Relaxed structures from a DFT study of these cases:
- a regular Si-Si bond with added 2 H near the interface of SiO2 on Si(001)
- a regular Si-Si bond near the interface of SiO2 on Si(001)

They can include metastable forms and reference structures, such as a clean host or a free molecule. Learned potentials proposed many of the starting structures, and made any amorphous part.

A periodic cell (H8O86Si166), relaxed in r2SCAN:
260
Lattice="12.1738 0 0 0 12.1738 0 -0.3008 0.1299 29.8115" pbc="T T T"
Si 9.338 11.252 0.116
O 3.8 1.383 0.165
O 5.591 5.969 0.202
H 9.142 7.053 0.329
O 10.357 10.026 0.386
Si 2.251 0.927 0.511
Si 7.092 6.553 0.549
Si 11.942 7.699 0.504
Si 2.629 9.006 0.453
Si 7.081 10.571 0.605
Si 5.27 1.916 0.679
Si 11.886 3.892 0.717
Si 4.151 5.456 0.77
Si 9.539 3.231 0.876
O 9.909 0.208 1.114
Si 2.339 11.011 1.697
Si 10.912 9.375 1.809
Si 6.09 0.081 1.916
Si 1.08 2.409 1.937
Si 8.307 4.96 1.875
Si 12.068 5.885 1.924
Si 3.445 7.343 1.934
Si 7.14 8.548 1.852
Si 4.719 3.661 2.115
Si 9.646 1.367 2.248
Si 0.477 10.405 3.116
Si 9.017 9.043 3.236
Si 4.162 11.573 3.165
Si 10.155 5.567 3.271
Si 1.667 6.654 3.306
Si 5.311 7.986 3.255
Si 7.772 0.678 3.433
Si 2.845 3.082 3.362
Si 6.595 4.28 3.354
Si 11.559 1.779 3.458
Si 3.505 1.192 4.606
Si 10.824 3.706 4.634
Si 5.969 6.154 4.637
Si 1.055 8.565 4.557
Si 4.724 9.791 4.625
Si 8.418 10.918 4.615
Si 2.314 4.907 4.724
Si 9.604 7.324 4.711
Si 12.094 12.086 4.704
Si 7.166 2.489 4.76
Si 1.733 0.575 6.032
Si 5.306 1.837 6.02
Si 9.031 3.076 6.045
Si 0.46 4.305 6.029
Si 4.165 5.516 6.028
Si 7.773 6.721 6.045
Si 11.456 7.964 6.009
Si 2.891 9.148 5.964
Si 6.576 10.352 5.992
Si 10.222 11.532 6.017
Si 9.635 1.22 7.362
Si 1.091 2.446 7.351
Si 4.742 3.672 7.381
Si 8.402 4.894 7.403
Si 12.058 6.132 7.382
Si 3.532 7.344 7.367
Si 7.175 8.545 7.398
Si 10.829 9.745 7.413
Si 2.323 10.943 7.392
Si 5.967 12.185 7.362
Si 7.799 0.632 8.72
Si 11.452 1.843 8.73
Si 2.913 3.069 8.725
Si 10.236 5.513 8.747
Si 1.717 6.716 8.738
Si 4.149 11.563 8.738
Si 6.571 4.267 8.752
Si 5.356 7.929 8.758
Si 9.003 9.135 8.773
Si 0.489 10.371 8.756
Si 3.531 1.238 10.08
Si 7.206 2.45 10.106
Si 10.865 3.68 10.1
Si 2.338 4.888 10.105
Si 5.958 6.087 10.128
Si 9.606 7.296 10.136
Si 1.09 8.533 10.094
Si 4.759 9.758 10.112
Si 8.404 10.992 10.098
Si 12.065 12.215 10.108
Si 5.363 1.837 11.438
Si 2.92 9.129 11.438
Si 1.716 0.651 11.473
Si 9.033 3.094 11.466
Si 0.536 4.265 11.47
Si 4.14 5.484 11.514
Si 7.784 6.671 11.51
Si 11.449 7.912 11.463
Si 6.582 10.389 11.463
Si 10.23 11.614 11.455
Si 9.656 1.288 12.821
Si 4.785 3.629 12.847
Si -0.06 6.088 12.816
Si 7.163 8.542 12.793
Si 10.81 9.757 12.773
Si 2.306 10.954 12.766
Si 5.967 12.218 12.829
Si 1.161 2.473 12.891
Si 8.419 4.857 12.922
Si 3.507 7.339 12.851
Si 8.969 9.186 14.125
Si 0.48 10.317 14.097
Si 4.113 11.544 14.135
Si 7.805 0.744 14.162
Si 11.472 1.889 14.217
Si 10.331 5.499 14.196
Si 5.347 7.97 14.171
Si 3.031 2.999 14.285
Si 6.554 4.219 14.287
Si 1.716 6.687 14.253
Si 9.705 7.394 15.448
Si 8.349 11.06 15.434
Si -0.116 12.144 15.432
Si 5.955 6.16 15.503
Si 3.571 1.092 15.636
Si 10.903 3.697 15.647
Si 2.497 4.882 15.601
Si 1.037 8.539 15.568
Si 4.747 9.774 15.558
Si 7.137 2.389 15.759
Si 7.925 6.591 16.664
Si 10.257 11.431 16.728
Si 1.762 0.093 16.826
Si 2.814 9.338 16.847
Si 6.419 10.927 16.771
Si 8.874 3.554 16.914
Si 0.675 4.31 16.919
Si 11.24 8.459 16.898
Si 5.524 1.044 17.003
Si 4.29 5.563 17.038
O 8.272 5.065 17.15
O 10.705 9.949 17.268
O 2.304 10.809 17.348
O 0.387 5.779 17.564
H 4.785 4.333 17.727
H 10.007 0.145 17.895
O 7.828 7.629 17.922
O 1.265 0.769 18.222
O 1.048 3.357 18.196
O 3.054 8.404 18.192
O 6.862 10.166 18.171
O 11.369 7.848 18.41
O 9.219 3.12 18.459
Si 4.137 7.287 18.692
Si 11.73 6.339 18.83
Si 7.012 8.689 18.819
O 10.38 5.48 18.984
O 5.524 8.081 18.985
Si 1.599 2.104 19.054
Si 4.623 1.355 19.217
O 3.211 2.198 19.239
Si 9.686 4.168 19.616
O 4.352 12.036 19.84
O 0.476 6.284 20.139
O 5.641 2.158 20.196
O 3.741 6.707 20.187
O 7.824 8.858 20.201
O 0.821 2.003 20.469
O 10.797 3.442 20.5
O 8.445 4.675 20.49
H 2.18 11.01 20.663
O 6.115 5.759 20.834
O 8.036 1.508 21.058
H 2.443 7.984 21.086
O 8.744 11.184 21.142
Si 3.506 11.428 21.111
O 10.626 0.906 21.157
Si 11.572 2.231 21.202
Si 4.75 6.381 21.442
Si 6.584 2.052 21.507
Si 8.162 9.724 21.523
Si 7.302 4.949 21.572
Si 0.6 6.902 21.624
Si 9.139 0.484 21.655
O 1.716 8.064 21.712
O 4.276 10.169 21.777
O 11.351 7.539 22.026
O 6.751 3.534 22.137
O 3.382 0.424 22.23
O 5.096 7.744 22.225
O 4.104 5.279 22.43
O 9.276 9.022 22.431
O 6.797 9.832 22.371
O 5.915 1.079 22.629
O 0.925 5.648 22.598
Si 5.303 9.289 22.647
O 11.819 2.7 22.73
O 7.789 5.846 22.834
Si 4.404 1.162 23.237
O 4.003 2.72 23.249
O 9.997 4.606 23.236
Si 10.453 8.226 23.163
O 9.046 0.608 23.27
Si 3.968 4.26 23.683
Si 11.055 3.561 23.87
Si 8.994 5.688 23.905
O 9.775 7.086 24.105
O 11.38 9.173 24.101
Si 1.171 5.339 24.159
O 5.078 9.418 24.253
O 11.346 0.264 24.395
O 2.53 4.513 24.366
Si 9.904 0.973 24.584
O 4.328 0.449 24.698
O -0.033 4.402 24.726
O 10.176 2.555 24.78
O 5.101 4.52 24.82
O 1.273 6.742 24.942
O 1.774 12.021 24.91
O 4.858 7.052 25.246
O 8.47 5.179 25.34
Si 5.525 8.501 25.516
Si 0.285 12.179 25.527
O 7.153 8.459 25.671
Si 11.264 9.41 25.708
Si 3.145 12.277 25.752
O 9.14 0.46 25.891
O 9.667 9.487 25.944
Si 5.014 5.631 26.002
O -0.163 10.766 26.209
Si 1.192 7.403 26.416
O 0.35 1.32 26.504
O -0.233 8.168 26.499
O 2.356 8.514 26.586
Si 8.21 9.281 26.595
O 2.945 1.385 26.731
O 3.351 11.003 26.718
Si 7.859 5.136 26.83
O 7.548 10.744 26.814
O 6.38 5.792 26.85
O 4.924 9.016 26.93
O 3.773 5.262 26.962
Si 8.306 12.133 27.16
O 7.552 3.617 27.268
Si 3.422 9.498 27.299
Si 1.573 1.918 27.42
O 1.737 3.538 27.533
O 1.365 6.186 27.485
O 7.234 1.065 27.638
Si 2.426 4.992 27.821
O 8.904 5.9 27.831
O 8.493 8.52 27.997
Si 7.291 2.496 28.393
O 9.307 11.843 28.395
Si 9.22 7.252 28.703
O 1.257 1.216 28.851
O 10.814 7.481 28.928
O 3.197 9.442 28.903
H 7.111 6.938 28.956
H -0.189 4.227 29.113
O 5.899 2.603 29.238
H 6.016 10.528 29.153
O 8.573 2.625 29.364
O 2.839 5.094 29.384
O 0.878 8.505 29.794

A periodic cell (H8O86Si166), relaxed in r2SCAN:
260
Lattice="12.1738 0 0 0 12.1738 0 -0.3008 0.1299 29.8115" pbc="T T T"
O 5.818 6.053 0.146
Si 9.4 11.23 0.121
O 3.799 1.365 0.193
Si 2.549 8.954 0.393
O 10.403 9.998 0.406
Si 2.244 0.914 0.514
Si 11.858 7.602 0.583
Si 7.131 10.562 0.624
Si 5.278 1.893 0.677
Si 11.9 3.882 0.714
Si 4.356 5.525 0.694
Si 7.285 6.632 0.678
Si 9.539 3.238 0.827
O 9.957 0.2 1.11
Si 2.328 10.975 1.66
Si 10.915 9.346 1.844
Si 6.111 0.069 1.915
Si 1.103 2.414 1.938
Si 8.396 4.964 1.936
Si 3.499 7.345 1.878
Si 12.12 5.828 1.997
Si 7.164 8.595 1.956
Si 4.793 3.697 2.066
Si 9.664 1.381 2.213
Si 0.496 10.383 3.117
Si 4.168 11.553 3.139
Si 2.901 3.111 3.319
Si 10.216 5.546 3.34
Si 1.749 6.633 3.296
Si 5.308 8.011 3.279
Si 9.049 9.065 3.297
Si 7.801 0.685 3.423
Si 6.641 4.286 3.364
Si 11.571 1.788 3.451
Si 1.102 8.547 4.549
Si 3.535 1.202 4.566
Si 5.992 6.162 4.637
Si 4.73 9.808 4.644
Si 8.446 10.944 4.641
Si 10.862 3.688 4.678
Si 2.366 4.898 4.729
Si 9.641 7.324 4.742
Si 12.113 12.086 4.689
Si 7.198 2.488 4.764
Si 1.761 0.587 6.006
Si 5.33 1.833 6.009
Si 0.508 4.303 6.04
Si 4.203 5.514 6.04
Si 11.502 7.96 6.016
Si 2.91 9.152 5.979
Si 6.596 10.363 5.998
Si 10.255 11.545 6.031
Si 9.055 3.069 6.066
Si 7.796 6.724 6.053
Si 9.663 1.221 7.383
Si 1.128 2.442 7.355
Si 4.774 3.665 7.384
Si 8.425 4.895 7.411
Si 12.094 6.13 7.391
Si 3.56 7.345 7.374
Si 7.198 8.552 7.401
Si 10.864 9.748 7.413
Si 2.342 10.959 7.387
Si 5.988 12.191 7.367
Si 7.821 0.633 8.728
Si 11.485 1.849 8.738
Si 2.945 3.068 8.731
Si 10.264 5.515 8.749
Si 1.747 6.719 8.747
Si 4.169 11.569 8.739
Si 6.597 4.265 8.759
Si 5.382 7.934 8.763
Si 9.032 9.138 8.771
Si 0.516 10.384 8.759
Si -0.085 0.047 10.117
Si 3.556 1.24 10.088
Si 7.232 2.451 10.114
Si 10.892 3.685 10.105
Si 2.366 4.889 10.109
Si 5.982 6.089 10.131
Si 9.632 7.3 10.136
Si 1.117 8.541 10.095
Si 4.78 9.762 10.114
Si 8.428 10.992 10.1
Si 5.388 1.839 11.444
Si 2.943 9.134 11.443
Si 1.74 0.655 11.48
Si 9.059 3.097 11.47
Si 0.562 4.27 11.474
Si 4.164 5.489 11.519
Si 7.809 6.674 11.51
Si 11.474 7.919 11.464
Si 6.604 10.392 11.465
Si 10.252 11.619 11.459
Si 9.676 1.29 12.825
Si 4.807 3.632 12.85
Si -0.037 6.094 12.817
Si 7.185 8.545 12.794
Si 10.83 9.763 12.776
Si 2.329 10.958 12.773
Si 5.991 12.22 12.833
Si 1.182 2.477 12.895
Si 8.443 4.861 12.922
Si 3.528 7.343 12.855
Si 8.989 9.191 14.128
Si 0.499 10.322 14.1
Si 4.136 11.55 14.139
Si 7.826 0.745 14.167
Si 11.492 1.892 14.219
Si 10.353 5.504 14.196
Si 5.368 7.976 14.172
Si 3.051 3.005 14.287
Si 6.576 4.223 14.286
Si 1.736 6.692 14.257
Si 9.726 7.398 15.449
Si 8.368 11.063 15.443
Si -0.098 12.149 15.437
Si 5.976 6.164 15.499
Si 3.589 1.099 15.638
Si 10.919 3.7 15.646
Si 2.513 4.885 15.604
Si 1.055 8.544 15.57
Si 4.771 9.781 15.561
Si 7.153 2.393 15.758
Si 7.944 6.593 16.66
Si 10.277 11.433 16.734
Si 1.778 0.105 16.83
Si 2.832 9.351 16.84
Si 6.438 10.931 16.785
Si 8.888 3.556 16.911
Si 0.687 4.312 16.92
Si 11.258 8.461 16.904
Si 5.54 1.054 17.008
Si 4.308 5.571 17.032
O 8.289 5.068 17.147
O 10.728 9.953 17.275
O 2.322 10.82 17.347
O 0.394 5.783 17.559
H 4.803 4.345 17.73
H 10.029 0.148 17.901
O 7.847 7.631 17.918
O 1.28 0.777 18.229
O 1.045 3.364 18.206
O 3.073 8.42 18.185
O 6.882 10.166 18.184
O 11.379 7.845 18.415
O 9.223 3.118 18.457
Si 4.151 7.297 18.677
Si 11.737 6.334 18.828
Si 7.033 8.684 18.824
O 10.389 5.473 18.983
O 5.543 8.077 18.986
Si 1.599 2.113 19.065
Si 4.625 1.375 19.214
O 3.212 2.217 19.252
Si 9.683 4.167 19.615
O 4.35 12.053 19.823
O 0.483 6.269 20.137
O 5.646 2.169 20.198
O 3.732 6.713 20.16
O 7.851 8.834 20.206
O 0.811 2.007 20.477
O 10.78 3.435 20.511
O 8.437 4.684 20.477
H 2.168 11.032 20.632
O 6.094 5.74 20.824
O 8.039 1.509 21.062
H 2.406 7.971 21.098
O 8.729 11.176 21.125
Si 3.503 11.42 21.079
O 10.62 0.891 21.159
Si 11.558 2.223 21.208
Si 4.726 6.369 21.418
Si 6.588 2.057 21.508
Si 8.163 9.715 21.527
Si 7.295 4.953 21.563
Si 0.567 6.875 21.629
Si 9.13 0.469 21.652
O 4.268 10.128 21.685
O 1.7 8.018 21.752
O 11.306 7.519 21.99
O 6.76 3.537 22.141
O 3.4 0.374 22.24
O 5.083 7.721 22.213
O 6.781 9.814 22.348
O 4.039 5.266 22.375
O 9.281 9.054 22.468
O 5.919 1.085 22.628
O 0.84 5.621 22.615
Si 5.28 9.277 22.599
O 11.782 2.684 22.743
O 7.779 5.861 22.818
Si 4.405 1.157 23.228
O 3.969 2.706 23.199
O 9.975 4.605 23.24
Si 10.458 8.217 23.159
O 9.027 0.565 23.27
Si 3.919 4.247 23.629
Si 11.007 3.538 23.88
Si 8.97 5.688 23.904
O 9.763 7.085 24.108
O 11.468 9.121 24.064
Si 1.114 5.301 24.169
O 5.015 9.444 24.195
O 2.485 4.486 24.328
O 11.335 0.315 24.395
Si 9.861 0.955 24.59
O 4.346 0.483 24.709
O 5.069 4.53 24.739
O 10.094 2.546 24.776
O -0.074 4.355 24.752
O 1.788 12.119 24.879
O 1.195 6.697 24.967
O 4.911 7.071 25.195
O 8.428 5.163 25.331
Si 5.53 8.542 25.445
O 7.162 8.527 25.491
Si 0.302 12.262 25.503
Si 11.336 9.472 25.651
Si 3.152 0.142 25.75
O 9.727 9.58 25.803
O 9.102 0.411 25.892
Si 4.998 5.636 25.924
O -0.112 10.831 26.16
Si 1.219 7.423 26.409
Si 8.294 9.197 26.447
O 0.365 1.391 26.496
O -0.142 8.302 26.541
O 2.439 8.48 26.465
H 10.543 6.604 26.732
O 3.322 11.013 26.689
O 2.961 1.41 26.751
Si 7.761 4.941 26.789
O 3.711 5.312 26.829
O 6.329 5.688 26.831
O 4.952 9.058 26.874
O 7.644 10.605 26.922
O 7.409 3.397 27.091
Si 3.43 9.496 27.239
Si 8.356 12.033 27.2
Si 1.59 1.96 27.433
O 1.372 6.24 27.527
O 1.762 3.58 27.572
O 8.675 8.148 27.611
O 7.251 0.905 27.736
Si 2.458 5.043 27.806
O 8.75 5.53 27.94
Si 9.683 6.885 27.867
Si 7.258 2.401 28.354
O 9.412 11.809 28.401
O 3.108 9.386 28.828
O 1.26 1.24 28.852
H -0.149 4.278 29.128
O 5.873 2.537 29.199
O 10.552 7.217 29.195
H 6.056 10.464 29.187
O 8.538 2.699 29.296
O 3.027 5.172 29.316
H 7.683 7.152 29.277
O 0.776 8.428 29.792

A periodic cell (H8O86Si166, charge +2), relaxed in r2SCAN:
260
Lattice="12.1738 0 0 0 12.1738 0 -0.3008 0.1299 29.8115" pbc="T T T"
Si 7.476 6.071 0.102
H 7.645 7.554 0.141
Si 9.435 11.225 0.085
O 3.831 1.336 0.175
Si 2.537 8.949 0.377
O 10.42 9.993 0.423
Si 2.272 0.891 0.498
Si 4.413 5.408 0.547
Si 7.167 10.618 0.591
Si 5.286 1.866 0.708
Si 11.96 3.873 0.712
Si 11.849 7.644 0.668
Si 9.632 3.181 0.861
O 9.993 0.206 1.052
Si 3.589 7.287 1.738
Si 2.361 10.963 1.663
Si 1.15 2.394 1.933
Si 8.453 4.9 1.904
Si 10.969 9.42 1.887
Si 6.134 0.067 1.964
Si 0.007 5.822 1.984
Si 4.803 3.685 2.063
Si 7.22 8.883 2.13
Si 9.729 1.331 2.221
Si 0.558 10.412 3.144
Si 4.192 11.533 3.147
Si 1.846 6.614 3.241
Si 5.369 7.93 3.191
Si 2.927 3.101 3.326
Si 6.665 4.283 3.328
Si 10.267 5.569 3.312
Si 7.851 0.683 3.428
Si 9.15 9.106 3.366
Si 11.623 1.775 3.454
Si 1.168 8.529 4.513
Si 3.575 1.195 4.574
Si 6.045 6.144 4.629
Si 4.799 9.779 4.608
Si 10.885 3.688 4.656
Si 2.404 4.897 4.722
Si 8.471 10.986 4.702
Si -0.007 12.098 4.718
Si 7.239 2.498 4.751
Si 9.687 7.313 4.76
Si 1.811 0.591 6.026
Si 5.373 1.833 6.001
Si 0.536 4.309 6.025
Si 4.242 5.509 6.032
Si 11.569 7.948 6.006
Si 2.967 9.123 5.958
Si 6.624 10.346 6.012
Si 9.091 3.075 6.06
Si 7.834 6.721 6.059
Si 10.314 11.551 6.058
Si 9.689 1.233 7.391
Si 1.159 2.453 7.353
Si 4.811 3.663 7.382
Si 8.455 4.892 7.417
Si -0.045 6.123 7.394
Si 3.598 7.334 7.377
Si 7.232 8.543 7.415
Si 10.912 9.735 7.412
Si 2.396 10.946 7.376
Si 6.013 12.193 7.371
Si 7.848 0.633 8.731
Si 11.518 1.856 8.739
Si 2.975 3.076 8.73
Si 4.199 11.569 8.746
Si 6.625 4.266 8.764
Si 10.294 5.519 8.752
Si 1.78 6.714 8.75
Si 5.412 7.931 8.773
Si 9.071 9.136 8.772
Si 0.561 10.376 8.755
Si -0.054 0.047 10.109
Si 3.574 1.246 10.09
Si 7.251 2.453 10.121
Si 10.914 3.688 10.11
Si 2.393 4.891 10.117
Si 6.005 6.087 10.141
Si 9.656 7.3 10.143
Si 1.143 8.537 10.098
Si 4.808 9.764 10.122
Si 8.457 10.994 10.101
Si 2.965 9.138 11.447
Si 1.757 0.664 11.484
Si 5.403 1.846 11.45
Si 9.08 3.101 11.474
Si 0.583 4.276 11.478
Si 4.186 5.492 11.53
Si 7.832 6.679 11.518
Si 11.495 7.923 11.47
Si 6.63 10.402 11.47
Si 10.278 11.628 11.457
Si 6.006 0.057 12.842
Si 9.692 1.296 12.833
Si -0.025 6.095 12.825
Si 7.201 8.553 12.796
Si 10.846 9.772 12.774
Si 2.344 10.965 12.772
Si 1.19 2.485 12.903
Si 4.817 3.635 12.864
Si 8.459 4.864 12.928
Si 3.541 7.348 12.861
Si 9.002 9.208 14.128
Si 0.512 10.336 14.1
Si 4.143 11.562 14.144
Si 7.838 0.763 14.18
Si 11.498 1.911 14.232
Si 10.364 5.507 14.21
Si 5.379 7.992 14.171
Si 3.051 3.017 14.3
Si 6.593 4.229 14.291
Si 1.745 6.699 14.265
Si 9.737 7.414 15.443
Si 8.367 11.073 15.449
Si -0.093 12.162 15.435
Si 5.98 6.173 15.486
Si 3.583 1.109 15.645
Si 2.504 4.894 15.623
Si 1.06 8.557 15.568
Si 4.774 9.794 15.563
Si 10.913 3.708 15.678
Si 7.163 2.41 15.782
Si 7.943 6.624 16.644
Si 10.278 11.455 16.73
Si 1.768 0.118 16.848
Si 2.833 9.366 16.843
Si 6.434 10.95 16.793
Si 11.261 8.484 16.902
Si 5.534 1.073 17.009
Si 8.879 3.588 16.965
Si 0.673 4.328 16.951
Si 4.315 5.583 17.019
O 8.292 5.108 17.147
O 10.735 9.977 17.265
O 2.32 10.832 17.353
O 0.363 5.787 17.603
H 4.813 4.359 17.719
H 10.032 0.176 17.893
O 7.839 7.676 17.884
O 1.254 0.781 18.247
O 1.019 3.368 18.228
O 3.07 8.432 18.183
O 6.861 10.193 18.199
O 11.381 7.884 18.417
O 9.168 3.201 18.535
Si 4.146 7.3 18.665
Si 7.018 8.7 18.815
Si 11.716 6.378 18.861
O 5.538 8.08 18.985
Si 1.566 2.118 19.09
O 10.351 5.55 19.056
Si 4.598 1.389 19.208
O 3.179 2.216 19.266
Si 9.656 4.241 19.693
O 4.334 12.056 19.804
O 3.73 6.664 20.113
O 5.601 2.191 20.201
O 0.473 6.358 20.169
O 7.844 8.828 20.197
O 0.78 2.026 20.51
O 10.781 3.495 20.546
H 2.117 11.046 20.544
O 8.463 4.749 20.641
O 6.081 5.732 20.908
O 7.981 1.484 21.031
Si 3.45 11.414 21.023
O 10.578 0.924 21.137
O 8.732 11.162 21.131
Si 11.519 2.251 21.227
H 2.052 8.459 21.294
Si 4.671 6.361 21.405
Si 6.543 2.041 21.504
Si 8.106 9.721 21.515
Si 9.096 0.475 21.622
O 4.152 10.092 21.642
Si 7.257 4.944 21.676
Si 0.495 6.883 21.688
O 11.221 7.554 21.984
O 1.717 7.894 21.994
O 3.329 0.342 22.205
O 6.734 3.498 22.183
O 5.025 7.715 22.205
O 3.951 5.254 22.341
O 6.688 9.856 22.272
O 9.153 9.033 22.524
Si 5.206 9.277 22.546
O 5.858 1.053 22.605
O 0.656 5.609 22.669
O 11.684 2.685 22.786
O 7.649 5.8 23.018
O 3.897 2.675 23.145
O 8.985 0.595 23.24
Si 4.339 1.127 23.183
Si 10.364 8.213 23.168
O 9.831 4.562 23.448
Si 3.816 4.213 23.562
Si 10.934 3.5 23.964
Si 8.879 5.708 24.06
O 11.362 9.114 24.095
Si 1.017 5.266 24.195
O 9.711 7.084 24.157
O 4.969 9.467 24.155
O 2.384 4.438 24.267
O 11.268 0.219 24.396
Si 9.817 0.907 24.572
O 4.265 0.461 24.67
O 4.943 4.506 24.707
O -0.141 4.315 24.828
O 10.076 2.474 24.869
O 1.701 12.053 24.87
O 1.124 6.641 25.03
O 4.775 7.074 25.091
Si 5.411 8.529 25.394
O 7.046 8.485 25.548
Si 0.224 12.172 25.514
O 8.391 5.378 25.61
Si 3.076 0.118 25.708
Si 11.208 9.417 25.68
O 9.026 0.342 25.845
Si 4.779 5.649 25.83
O 9.597 9.548 25.846
O -0.192 10.746 26.196
O 0.281 1.293 26.522
Si 1.062 7.377 26.46
O 2.232 8.49 26.528
Si 8.141 9.249 26.464
O 11.813 8.179 26.568
O 2.885 1.395 26.702
O 3.481 5.355 26.72
O 3.251 10.999 26.664
O 6.054 5.713 26.83
O 4.806 8.992 26.829
Si 7.502 5.075 26.905
O 7.486 10.66 26.901
H 10.151 6.41 27.016
O 7.376 3.53 27.244
Si 3.307 9.485 27.211
Si 8.299 12.036 27.171
Si 1.516 1.909 27.407
O 1.641 3.537 27.537
O 1.214 6.21 27.606
O 7.271 0.971 27.733
Si 2.315 5.004 27.771
O 8.5 8.322 27.762
Si 9.45 7.07 28.097
O 9.379 11.744 28.344
Si 7.295 2.422 28.422
O 8.139 5.871 28.374
O 3.064 9.415 28.816
O 1.262 1.208 28.854
H -0.142 4.257 29.11
O 3.009 5.071 29.242
H 6.016 10.414 29.232
O 5.932 2.542 29.288
O 8.616 2.703 29.305
O 10.373 7.318 29.374
O 5.61 5.864 29.659
O 0.742 8.443 29.803
